Relaxed structures: amorphous SiO2/HfO2 with an oxide layer of 75% Gd and 25% Nb

Each slab has the added oxide between SiO2 below and HfO2 above. Learned potentials melted, quenched and relaxed it. DFT then relaxed only its middle, for up to 12 steps.

A slab (Gd6Hf24Nb2O110Si24), relaxed in r2SCAN:
166
Lattice="10.5 0 0 0 10.5 0 0 0 30" pbc="T T F"
O 1.498 8.148 5.451
O 4.139 8.991 5.58
O 9.318 9.075 5.553
O 6.758 9.815 5.82
O 3.448 6.298 5.87
Si 2.994 7.885 6.054
Si 0.307 8.926 6.242
O 0.81 10.486 6.345
Si 5.265 9.789 6.506
Si 8.231 9.89 6.479
O 5.073 0.924 6.681
O 8.931 0.849 6.87
O 4.364 3.748 6.911
O 0.397 2.699 7.123
Si 3.603 5.219 7.131
Si 0.012 1.104 7.233
Si 4.455 2.186 7.518
O 2.082 4.79 7.562
O 2.952 1.601 7.716
O 2.825 8.132 7.661
O 10.45 8.149 7.66
O 5.263 8.869 7.884
O 8.076 9.159 7.912
Si 1.056 3.74 8.232
O 4.382 6.175 8.239
O 8.307 6.559 8.331
Si 4.171 7.804 8.52
Si 9.045 8.014 8.49
O 0.596 0.721 8.731
O 5.297 2.321 8.917
Si 2.056 1.378 9.049
O 6.665 4.502 9.032
O 10.365 4.466 9.038
O 1.828 2.939 9.443
Si 7.567 5.766 9.526
Si 5.885 3.415 9.939
O 9.278 8.396 10.047
O 4.013 8.109 10.071
O 2.461 0.463 10.313
O 6.611 6.809 10.328
Si 10.252 4.84 10.604
O 8.681 5.393 10.653
O 4.678 4.119 10.776
O 0.784 6.094 10.86
O 6.86 2.734 11.059
Si 9.355 8.643 11.638
O 3.942 1.838 11.75
Si 3.996 8.221 11.675
Si 2.968 0.577 11.844
O 10.244 3.877 11.851
Si 6.742 7.052 11.929
Si 4.043 3.404 12.095
O 0.352 8.304 12.147
Si 1.231 6.923 12.195
O 2.818 7.258 12.22
O 3.727 9.717 12.17
O 8.963 10.096 12.197
O 8.248 7.605 12.313
O 5.454 7.931 12.31
Si 6.811 2.509 12.667
O 2.839 4.13 12.756
O 6.701 5.712 12.793
O 6.95 0.97 13.062
O 2.005 0.798 13.164
O 5.343 3.214 13.172
Gd 9.17 5.139 13.332
O 0.79 6.14 13.534
Si 8.277 0.143 13.588
O 7.701 3.433 13.63
O 9.322 1.248 14.193
Hf 6.091 4.749 14.448
O 7.871 9.494 14.619
Gd 2.13 4.708 14.7
O 10.292 3.861 14.783
O 4.325 5.369 15.009
Nb 2.27 0.869 15.077
Si 9.874 2.36 15.232
O 7.768 5.591 15.305
O 3.093 2.69 15.48
O 4 0.393 15.618
O 0.747 1.778 15.857
O 1.49 9.836 16.084
O 9.809 7.166 16.233
Gd 7.741 8.069 16.24
O 6.113 3.81 16.294
O 5.54 7.769 16.408
O 8.79 2.529 16.461
O 2.111 6.041 16.725
O 6.295 1.094 16.8
Hf 4.64 2.333 16.777
O 9.404 10.23 17.02
Hf 8.043 4.464 17.054
Gd 4.726 5.887 17.209
Gd 4.981 9.67 17.28
Si 0.474 9.987 17.365
Nb 0.508 6.608 17.489
Hf 7.992 1.056 17.705
O 9.963 4.908 17.917
O 7.078 5.989 17.875
O 4.102 3.765 18.094
O 4.089 1.08 18.218
O 0.624 8.57 18.246
O 7.182 9.447 18.155
O 0.939 0.57 18.445
O 7.513 3.261 18.657
O 3.983 9.134 19.201
O 4.12 6.028 19.395
O 0.505 6.501 19.471
O 7.729 0.971 19.678
O 10.177 2.717 19.778
Hf 0.269 4.56 19.996
Hf 3.959 0.597 20.14
Hf 3.94 3.945 20.06
Gd 7.409 6.169 20.061
O 2.605 2.22 20.199
O 8.864 7.854 20.206
Hf 7.499 9.414 20.151
Hf 0.799 1.221 20.279
O 5.246 2.289 20.322
Hf 0.415 8.345 20.411
Hf 7.126 2.708 20.516
Hf 4.057 7.63 20.518
O 6.136 7.851 20.462
O 5.889 4.586 20.815
O 2.151 4.675 20.785
O 9.671 10.14 20.752
O 2.137 10.241 20.84
O 9.037 4.801 20.861
O 5.725 10.276 20.881
O 2.173 7.731 20.973
O 0.496 1.064 22.428
O 3.981 1.056 22.423
O 7.5 1.058 22.428
O 0.497 6.313 22.423
O 3.997 6.309 22.426
O 7.479 6.312 22.428
O 0.491 3.79 22.625
O 3.99 3.78 22.609
O 7.485 3.786 22.615
O 0.496 9.036 22.615
O 3.994 9.032 22.617
O 7.497 9.036 22.625
Hf 2.244 4.903 22.907
Hf 5.736 4.905 22.91
Hf 9.238 4.901 22.908
Hf 5.743 10.147 22.907
Hf 2.244 10.154 22.908
Hf 9.247 10.155 22.914
Hf 0.492 2.317 24.012
Hf 3.988 2.316 24.004
Hf 7.488 2.319 24.006
Hf 0.496 7.569 24.006
Hf 3.993 7.565 24.01
Hf 7.492 7.565 24.012
O 2.24 1.025 24.384
O 5.738 1.025 24.37
O 9.246 1.027 24.386
O 2.245 3.468 24.435
O 5.735 3.466 24.435
O 9.234 3.466 24.434
O 2.245 6.276 24.378
O 5.738 6.273 24.388
O 9.241 6.276 24.374
O 2.243 8.718 24.436
O 5.742 8.715 24.437
O 9.248 8.716 24.438

A slab (Gd6Hf24Nb2O110Si24), relaxed in r2SCAN:
166
Lattice="10.5 0 0 0 10.5 0 0 0 30" pbc="T T F"
O 9.98 6.447 5.481
O 8.835 9.25 5.502
O 1.002 4.284 5.827
O 8.344 1.584 5.908
Si 9.176 7.733 6.119
O 3.7 4.014 6.245
O 8.813 4.104 6.223
O 4.013 0.08 6.283
O 2.123 1.965 6.348
Si 10.143 5.045 6.321
O 7.734 7.048 6.312
O 5.351 8.254 6.275
Si 8.335 0.041 6.431
O 6.27 3.27 6.493
Si 7.845 2.907 6.744
Si 2.203 3.553 6.653
O 1.362 9.98 6.707
O 6.756 10.362 6.77
Si 2.582 0.539 6.935
O 5.545 5.747 6.863
Si 5.262 9.753 6.899
Si 6.294 7.138 6.992
Si 5.084 4.227 7.061
O 10.095 8.07 7.416
O 9.394 0.018 7.686
Si 0.196 9.522 7.772
O 10.331 5.324 7.924
O 1.98 3.914 8.241
O 7.871 2.614 8.359
O 2.798 0.661 8.534
O 6.611 7.559 8.54
O 4.989 9.603 8.486
O 4.756 4.007 8.63
Si 0.583 4.335 8.97
O 10.26 2.956 9.143
O 0.914 9.46 9.22
Si 5.85 8.642 9.493
Si 8.863 2.357 9.642
Si 2.026 0.004 9.838
Si 4.264 3.886 10.144
O 0.691 5.203 10.341
O 6.823 9.6 10.344
O 9.235 0.969 10.409
O 2.914 3.117 10.468
O 5.026 7.754 10.574
O 1.389 1.196 10.749
O 4.023 5.385 10.706
O 8.225 3.308 10.819
O 5.517 3.18 10.914
O 6.612 5.539 11.033
O 2.752 9.675 11.048
Si 5.183 6.327 11.309
Si 6.848 3.964 11.399
Si 2.059 2.399 11.645
Si 9.698 0.212 11.822
O 0.225 9.439 11.83
Si 0.52 4.927 11.933
O 0.722 3.307 12.039
Si 6.799 9.795 11.969
Si 1.791 9.356 12.375
O 8.25 10.326 12.417
O 5.605 0.15 12.538
O 9.578 5.215 12.629
O 6.821 8.282 12.62
O 2.987 2.155 12.892
O 1.642 5.533 12.907
O 4.981 6.329 12.934
O 2.302 7.904 12.853
O 10.24 1.156 13.019
O 7.012 3.687 12.976
Gd 9.118 2.975 13.384
O 1.972 10.256 13.71
Si 1.662 6.839 13.893
Gd 4.133 0.655 14.044
Nb 5.914 7.662 14.165
O 0.154 7.363 14.276
O 7.296 5.991 14.428
Gd 5.55 4.412 14.472
Hf 9.269 6.022 14.604
O 4.633 8.855 14.702
O 5.402 2.299 14.926
O 10.013 4.246 15.037
Gd 0.43 0.629 15.165
O 2.358 6.463 15.293
O 8.935 1.986 15.401
O 5.168 6.429 15.616
O 7.413 8.15 15.578
O 1.845 2.154 16.02
O 4.157 0.505 16.438
O 6.773 4.185 16.391
O 9.406 9.781 16.613
Hf 5.927 1.715 16.731
Hf 8.77 3.481 16.7
O 8.918 5.734 16.656
Gd 3.573 7.842 16.71
Hf 6.928 6.285 16.772
Si 7.857 9.228 16.766
O 6.786 10.392 16.805
O 1.65 10.133 16.888
Gd 1.534 4.705 17.142
Nb 2.726 1.302 17.535
O 4.623 2.513 17.905
O 10.283 3.342 17.863
O 7.595 2.208 18.044
O 2.906 6.191 18.032
O 7.789 8.137 18.011
O 5.612 6.604 18.091
Hf 0.083 9.868 18.295
O 2.372 3.145 18.423
O 0.693 8.08 18.613
O 0.942 1.069 18.838
O 4.028 8.599 18.771
O 3.622 0.696 19.377
O 0.736 5.011 19.428
O 8.899 10.164 19.477
Hf 4.249 6.544 19.566
Hf 0.672 2.958 19.776
O 4.641 4.715 19.835
Hf 7.695 1.398 19.856
Hf 4.163 2.875 19.906
Hf 7.69 8.531 20.044
O 6.43 10.186 19.962
Hf 0.697 6.819 20.085
Hf 4.527 9.707 20.242
O 9.386 2.252 20.513
O 5.958 2.165 20.555
O 2.545 7.249 20.641
O 9.308 7.409 20.583
O 5.857 7.687 20.564
O 2.366 2.492 20.72
O 0.67 3.586 22.21
O 4.168 3.585 22.213
O 7.673 3.59 22.216
O 0.674 8.836 22.223
O 4.184 8.839 22.221
O 7.679 8.84 22.226
O 0.675 1.062 22.404
O 4.175 1.063 22.411
O 7.675 1.066 22.417
O 0.675 6.315 22.409
O 4.175 6.316 22.408
O 7.674 6.316 22.416
Hf 2.424 2.18 22.695
Hf 5.924 2.181 22.702
Hf 9.426 2.181 22.698
Hf 2.425 7.431 22.703
Hf 5.926 7.432 22.707
Hf 9.426 7.435 22.708
Hf 0.672 4.844 23.793
Hf 4.171 4.845 23.795
Hf 7.673 4.846 23.8
Hf 0.677 10.099 23.8
Hf 4.176 10.097 23.802
Hf 7.676 10.098 23.807
O 2.423 0.749 24.226
O 5.923 0.748 24.231
O 9.43 0.749 24.228
O 2.421 3.556 24.163
O 5.922 3.555 24.169
O 9.424 3.557 24.167
O 2.423 5.995 24.224
O 5.92 5.995 24.231
O 9.425 5.996 24.228
O 2.428 8.806 24.172
O 5.926 8.809 24.177
O 9.427 8.808 24.18

A slab (Gd6Hf24Nb2O110Si24), relaxed in r2SCAN:
166
Lattice="10.5 0 0 0 10.5 0 0 0 29" pbc="T T F"
O 6.786 10.088 5.12
O 1.712 0.873 5.248
O 9.535 0.22 5.325
O 4.285 0.281 5.313
O 4.627 8.132 5.379
O 4.343 5.45 5.627
O 7.779 2.079 5.679
O 3.583 2.873 5.672
O 2.183 6.984 5.694
Si 5.308 9.598 5.73
Si 8.001 0.454 5.858
Si 3.167 1.306 5.881
O 9.868 6.897 6.004
Si 0.483 0.132 6.06
Si 3.774 6.914 6.091
O 8.024 4.979 6.271
O 0.832 9.074 6.333
Si 4.42 4.039 6.455
Si 0.841 7.464 6.482
Si 7.532 3.424 6.603
O 5.934 3.531 6.661
Si 8.569 6.41 6.893
O 7.524 7.674 7.135
O 5.565 9.463 7.327
O 7.997 10.326 7.387
O 0.487 0.898 7.507
O 3.092 1.121 7.486
O 3.866 6.94 7.735
Si 7.041 9.083 7.889
O 8.294 2.97 7.954
O 3.903 4.361 7.969
O 1.005 6.893 8.006
O 9.058 6.115 8.404
Si 1.804 0.98 8.451
Si 3.947 5.738 8.842
Si 10.362 6.788 9.16
O 1.837 10.092 9.297
O 1.734 2.32 9.357
Si 7.571 2.977 9.435
O 5.455 5.788 9.483
O 6.943 8.84 9.472
O 10.169 8.338 9.588
O 5.945 2.758 9.733
O 2.918 5.957 10.013
O 7.759 4.457 10.097
O 8.021 1.679 10.28
Si 0.644 9.467 10.262
O 10.116 0.19 10.417
O 0.386 5.97 10.452
Si 6.558 5.443 10.599
Si 1.257 2.709 10.841
O 10.155 2.791 10.931
Si 6.81 8.406 11.043
Si 9.362 1.384 11.09
Si 1.822 5.659 11.184
O 7.173 6.8 11.182
Si 5.504 2.891 11.297
O 3.975 2.435 11.402
O 1.835 4.065 11.44
O 1.348 8.986 11.595
O 5.309 8.617 11.692
O 1.678 1.474 11.838
O 5.789 4.481 11.759
O 7.676 9.389 11.961
Gd 3.199 8.418 12.444
Si 3.152 1.517 12.468
O 6.227 2.112 12.545
O 2.325 6.413 12.488
O 9.164 1.13 12.667
O 3.879 0.148 12.8
Gd 6.18 10.421 13.114
O 2.966 2.347 13.864
O 9.073 7.413 14.022
Si 9.04 1.387 14.22
Gd 6.326 3.774 14.256
O 8.354 2.829 14.546
O 6.62 5.987 14.514
O 3.714 8.499 14.711
O 8.132 0.191 14.836
Si 8.158 6.464 14.918
O 10.365 1.605 15.148
O 4.196 4.356 15.127
O 5.486 0.62 15.28
O 8.944 5.135 15.468
Gd 9.45 8.972 15.498
Nb 2.925 3.05 15.591
Gd 4.622 6.62 15.61
O 1.339 4.073 15.875
Hf 9.787 3.434 15.962
O 0.959 7.94 16.033
O 7.911 7.544 16.146
Hf 4.157 9.93 16.065
O 2.754 1.116 16.308
O 6.371 3.398 16.387
O 5.407 8.419 16.64
Gd 6.838 1.134 17.056
O 8.621 2.946 17.548
O 3.318 3.29 17.613
O 5.572 6.023 17.599
O 2.877 6.314 17.637
O 0.209 9.842 17.572
O 2.763 9.404 17.728
O 8.031 9.619 17.664
O 0.633 2.628 17.785
O 0.341 5.996 17.77
Nb 1.384 7.798 17.773
Hf 6.942 7.815 17.921
O 5.079 0.061 17.961
Hf 1.549 0.761 18.008
Hf 6.793 4.319 18.115
O 8.003 6.027 18.085
Hf 1.608 4.48 18.151
O 6.045 2.41 18.719
Hf 4.249 6.259 19.246
O 0.066 7.947 19.239
Hf 9.332 9.759 19.243
Hf 4.288 2.837 19.343
Hf 9.486 6.084 19.348
Hf 4.1 9.533 19.319
Hf 9.57 2.594 19.364
O 5.386 7.977 19.354
O 0.232 0.868 19.57
O 3.015 0.972 19.594
O 0.18 4.356 19.595
O 5.34 4.579 19.587
O 8.216 0.963 19.725
O 8.12 7.996 19.746
O 8.16 4.27 19.801
O 2.848 4.524 19.764
O 2.844 7.881 19.765
O 4.048 2.693 21.41
O 9.299 2.689 21.406
O 4.048 6.192 21.409
O 9.297 6.188 21.407
O 4.048 9.69 21.409
O 9.297 9.688 21.407
O 1.519 2.689 21.605
O 6.77 2.688 21.604
O 1.52 6.191 21.604
O 6.769 6.188 21.602
O 1.52 9.691 21.605
O 6.769 9.689 21.602
Hf 2.632 0.94 21.893
Hf 7.882 0.939 21.889
Hf 2.633 4.442 21.893
Hf 7.883 4.439 21.889
Hf 2.634 7.941 21.892
Hf 7.882 7.939 21.89
Hf 0.045 2.688 22.993
Hf 5.297 2.689 22.994
Hf 0.045 6.188 22.992
Hf 5.296 6.188 22.993
Hf 0.046 9.688 22.994
Hf 5.296 9.688 22.994
O 1.19 0.938 23.417
O 3.999 0.942 23.367
O 6.441 0.938 23.416
O 9.248 0.941 23.364
O 1.189 4.439 23.415
O 3.999 4.445 23.369
O 6.441 4.438 23.415
O 9.248 4.44 23.366
O 1.19 7.939 23.417
O 3.999 7.942 23.368
O 6.442 7.938 23.413
O 9.248 7.939 23.365

A slab (Gd6Hf24Nb2O110Si24), relaxed in r2SCAN:
166
Lattice="10.5 0 0 0 10.5 0 0 0 29" pbc="T T F"
O 10.209 9.089 5.128
O 7.659 10.104 5.118
O 9.969 1.146 5.215
O 5.818 1.536 5.233
O 5.078 9.391 5.193
O 4.571 6.675 5.309
O 2.568 8.235 5.328
O 1.618 2.688 5.478
Si 9.177 10.267 5.648
Si 6.171 0 5.694
O 4.926 4.071 5.68
O 2.42 5.132 5.72
Si 4.148 8.184 5.782
Si 1.2 8.951 5.842
O 7.561 3.459 5.867
O 1.77 10.483 5.854
Si 0.911 1.338 5.984
Si 6.017 2.934 6.072
Si 4.015 5.354 6.097
Si 1.333 4.062 6.313
O 10.188 4.301 6.32
Si 8.727 3.839 6.957
O 0.701 8.116 7.146
O 6.209 0.022 7.324
O 9.097 10.41 7.288
O 4.386 8.223 7.405
O 0.667 1.459 7.584
O 5.759 2.565 7.643
O 4.184 5.686 7.706
O 1.819 3.884 7.835
O 8.077 5.046 7.818
O 8.884 2.545 7.93
Si 9.695 1.157 8.174
Si 5.887 1.155 8.434
Si 4.749 7.035 8.465
O 1.413 6.262 8.691
O 6.361 6.863 8.675
Si 0.97 7.788 8.681
Si 7.391 5.678 9.122
Si 1.602 4.748 9.189
O 4.545 0.83 9.296
O 2.055 8.85 9.291
O 7.135 1.014 9.454
O 9.982 0.83 9.705
O 10.188 8.03 9.657
O 0.319 4.115 9.963
O 6.858 4.408 10.004
O 4.165 7.131 9.957
O 8.409 6.347 10.13
O 2.689 5.007 10.435
Si 4.348 0.772 10.925
Si 9.447 7.281 10.933
Si 2.034 9.175 10.878
Si 7.17 0.829 11.072
Si 3.285 6.414 11.106
Si 10.002 0.412 11.265
O 3.27 10.102 11.341
O 5.757 0.183 11.542
O 3.947 2.193 11.484
Si 7.303 3.911 11.489
Si 10.455 4.647 11.467
O 0.099 6.237 11.476
O 0.656 9.762 11.454
O 8.445 10.472 11.533
O 7.245 2.325 11.633
O 2.378 7.732 11.638
O 8.922 4.18 11.916
O 8.771 7.958 12.18
O 10.343 1.595 12.261
O 6.266 4.565 12.501
O 3.91 5.939 12.492
O 0.896 4.019 12.617
Gd 3.157 3.613 12.843
Hf 9.819 2.876 13.69
Gd 3.557 8.261 13.793
Hf 5.725 5.52 14.108
O 5.583 7.489 14.053
O 2.661 1.935 14.233
Gd 7.882 8.111 14.235
O 8.017 2.549 14.306
O 7.333 10.099 14.747
O 4.106 4.563 14.758
O 7.59 5.637 14.772
O 1.051 9.542 14.856
O 0.043 1.612 15.118
O 10.228 4.248 15.143
O 3.635 9.976 15.127
O 2.258 7.196 15.199
O 10.145 7.233 15.254
Nb 1.835 0.817 15.424
Hf 7.339 1.264 15.622
Si 0.954 8.105 15.662
Gd 2.228 4.932 16.187
Hf 9.02 5.786 16.243
O 5.501 1.349 16.388
O 7.882 7.52 16.418
O 1.692 2.684 16.842
Hf 10.074 2.827 16.808
O 8.265 3.916 16.934
Hf 4.469 10.351 16.908
O 8.743 1.193 16.978
O 2.448 0.394 17.228
O 0.973 8.391 17.265
O 0.187 4.881 17.5
O 5.756 9.009 17.758
O 2.948 5.685 17.899
O 6.18 5.607 18.13
Hf 7.494 7.793 18.305
O 8.73 6.143 18.435
O 10.434 2.076 18.615
O 6.986 2.302 18.563
Nb 7.444 4.276 18.694
O 8.693 9.201 18.835
O 4.224 0.43 18.908
Hf 1.903 2.035 18.907
O 3.696 3.051 19.12
Hf 1.428 8.8 19.125
Gd 8.68 0.82 19.228
O 3.305 8.331 19.241
Gd 4.335 5.418 19.424
Hf 10.495 5.29 19.509
Hf 5.315 2.003 19.633
Hf 5.03 9.155 19.695
O 1.391 0.215 19.885
O 8.894 4.071 19.869
O 1.264 3.824 20.021
O 0.861 7.126 20.013
O 6.21 7.521 20.002
O 6.046 3.9 20.145
O 6.407 0.25 20.154
O 4.999 2.03 21.727
O 10.248 2.027 21.723
O 5.002 5.528 21.726
O 10.253 5.53 21.725
O 5.002 9.031 21.727
O 10.251 9.032 21.726
O 2.277 2.029 21.925
O 7.527 2.028 21.922
O 2.28 5.527 21.923
O 7.53 5.529 21.92
O 2.28 9.029 21.923
O 7.528 9.029 21.93
Hf 1.166 0.278 22.208
Hf 6.416 0.279 22.212
Hf 1.166 3.779 22.21
Hf 6.415 3.779 22.209
Hf 1.168 7.278 22.209
Hf 6.417 7.278 22.211
Hf 3.751 2.028 23.314
Hf 9.003 2.027 23.31
Hf 3.754 5.527 23.313
Hf 9.002 5.527 23.311
Hf 3.753 9.029 23.312
Hf 9.006 9.027 23.314
O 2.608 0.279 23.736
O 5.05 0.28 23.685
O 7.86 0.28 23.738
O 10.301 0.279 23.683
O 2.607 3.779 23.738
O 5.049 3.777 23.683
O 7.858 3.779 23.733
O 10.298 3.778 23.68
O 2.61 7.279 23.735
O 5.05 7.277 23.683
O 7.859 7.276 23.737
O 10.3 7.28 23.681

A slab (Gd6Hf24Nb2O110Si24), relaxed in r2SCAN:
166
Lattice="10.5 0 0 0 10.5 0 0 0 30" pbc="T T F"
O 7.376 3.233 5.317
O 6.539 0.26 5.725
Si 7.037 1.801 6.102
O 9.09 5.178 6.217
O 6.461 5.6 6.271
Si 7.638 4.477 6.358
O 8.537 1.467 6.63
O 4.227 7.091 6.731
O 10.352 9.984 6.686
O 5.668 2.308 6.842
O 6.605 8.215 6.789
O 0.634 2.072 6.91
O 10.481 7.232 6.945
Si 6.073 9.755 6.941
Si 5.798 6.813 7.1
O 4.453 9.65 7.078
Si 9.944 0.983 7.216
O 2.06 8.692 7.212
O 3.15 3.108 7.307
O 0.946 4.693 7.319
Si 10.15 5.696 7.342
Si 3.575 8.362 7.548
Si 0.469 8.68 7.462
Si 1.544 3.213 7.648
O 7.687 3.846 7.856
Si 4.573 2.698 7.968
O 6.627 10.364 8.357
O 5.784 6.479 8.707
O 9.738 0.863 8.817
O 9.519 5.755 8.836
O 4.537 1.378 8.924
O 5.279 3.87 8.882
O 0.088 8.867 9.044
O 3.736 7.984 9.137
O 1.504 2.949 9.236
Si 6.876 3.673 9.24
Si 5.978 0.838 9.489
O 7.025 2.096 9.606
Si 4.847 7.057 9.892
Si 10.345 10.27 9.883
O 1.284 0.468 10.267
O 7.536 4.657 10.278
Si 8.874 5.576 10.28
Si 1.67 2.003 10.583
O 4.279 5.788 10.739
O 8.36 6.952 10.969
O 5.822 7.85 10.957
O 5.514 0.701 11.086
O 9.931 4.861 11.199
O 9.465 9.988 11.17
O 3.141 1.988 11.257
O 0.682 2.635 11.726
O 5.216 3.404 11.748
Si 7.009 7.111 11.844
Si 4.62 1.857 11.89
Si 5.001 4.979 11.969
Si 0.368 4.129 12.247
O 1.747 4.987 12.231
O 6.402 5.691 12.344
O 2.307 7.547 12.81
Si 2.511 5.986 13.212
O 7.336 7.974 13.154
O 3.981 9.442 13.224
Gd 9.245 9.577 13.235
O 4.065 5.387 13.265
O 1.281 10.087 13.414
O 4.618 1.588 13.495
O 7.076 10.398 13.505
Si 2.444 8.989 13.61
O 10.156 4.245 13.684
Nb 5.783 9.159 13.909
O 9.455 0.922 14.466
O 2.168 5.839 14.765
O 10.319 8.031 14.795
O 5.206 7.654 15.132
Si 10.383 3.987 15.28
O 2.358 8.748 15.263
Gd 1.166 0.756 15.449
Hf 5.079 1.589 15.397
O 1.04 2.898 15.438
O 5.489 3.52 15.556
O 5.571 10.104 15.582
Gd 4.548 5.609 15.705
Si 8.782 1.582 15.77
O 8.917 3.285 15.796
Nb 0.963 7.1 15.897
O 7.185 1.585 16.102
O 10.454 5.386 16.103
O 3.363 0.987 16.296
Gd 4.103 8.925 16.741
O 6.51 5.523 16.75
O 9.831 1.023 16.883
O 2.989 6.813 16.947
Hf 7.047 3.666 16.996
O 0.523 7.631 17.634
O 5.538 2.665 18.079
O 8.191 2.519 18.544
O 1.12 2.56 18.627
O 8.389 5.027 18.599
O 4.726 7.841 18.582
O 1.22 10.427 18.586
O 4.94 10.459 18.6
Gd 3.014 1.336 18.65
O 4.594 5.142 18.665
O 8.396 7.714 18.674
Gd 6.558 6.533 18.806
O 8.248 -0.001 18.869
O 1.291 5.385 18.861
Hf 10.029 1.285 18.952
Hf 3.079 6.41 18.959
Hf 9.942 6.447 18.96
Hf 6.613 1.201 19.095
O 2.825 8.033 20.124
O 3.164 2.854 20.189
Hf 1.284 3.863 20.202
Hf 8.342 9.034 20.221
Hf 4.807 9.169 20.225
Hf 8.283 3.848 20.269
Hf 4.846 3.938 20.275
O 10.239 7.971 20.304
Hf 1.288 9.313 20.282
O 9.974 2.729 20.449
O 6.532 8.115 20.443
O 6.506 2.691 20.489
O 3.046 0.017 20.661
O 10.074 0.04 20.679
O 6.415 0.06 20.743
O 6.55 5.227 20.67
O 3.081 5.292 20.746
O 9.956 5.263 20.685
O 8.279 4.12 22.348
O 4.785 9.368 22.349
O 1.282 4.115 22.354
O 4.776 4.116 22.353
O 1.276 9.366 22.351
O 8.275 9.368 22.351
O 4.781 1.391 22.544
O 8.279 1.396 22.535
O 1.281 6.641 22.546
O 4.779 6.643 22.542
O 8.278 6.644 22.544
O 1.278 1.391 22.551
Hf 3.028 0.279 22.834
Hf 6.531 0.276 22.833
Hf 10.026 0.279 22.834
Hf 3.03 5.526 22.838
Hf 6.528 5.528 22.833
Hf 10.028 5.53 22.834
Hf 1.279 2.864 23.938
Hf 4.781 2.861 23.935
Hf 8.279 2.863 23.93
Hf 1.279 8.113 23.934
Hf 4.78 8.113 23.933
Hf 8.278 8.113 23.935
O 3.028 4.154 24.312
O 6.527 4.153 24.304
O 10.027 4.156 24.305
O 3.029 9.406 24.303
O 6.528 9.405 24.309
O 10.024 9.406 24.306
O 3.03 1.713 24.361
O 6.533 1.712 24.358
O 10.024 1.715 24.361
O 3.03 6.965 24.362
O 6.527 6.962 24.361
O 10.028 6.964 24.36
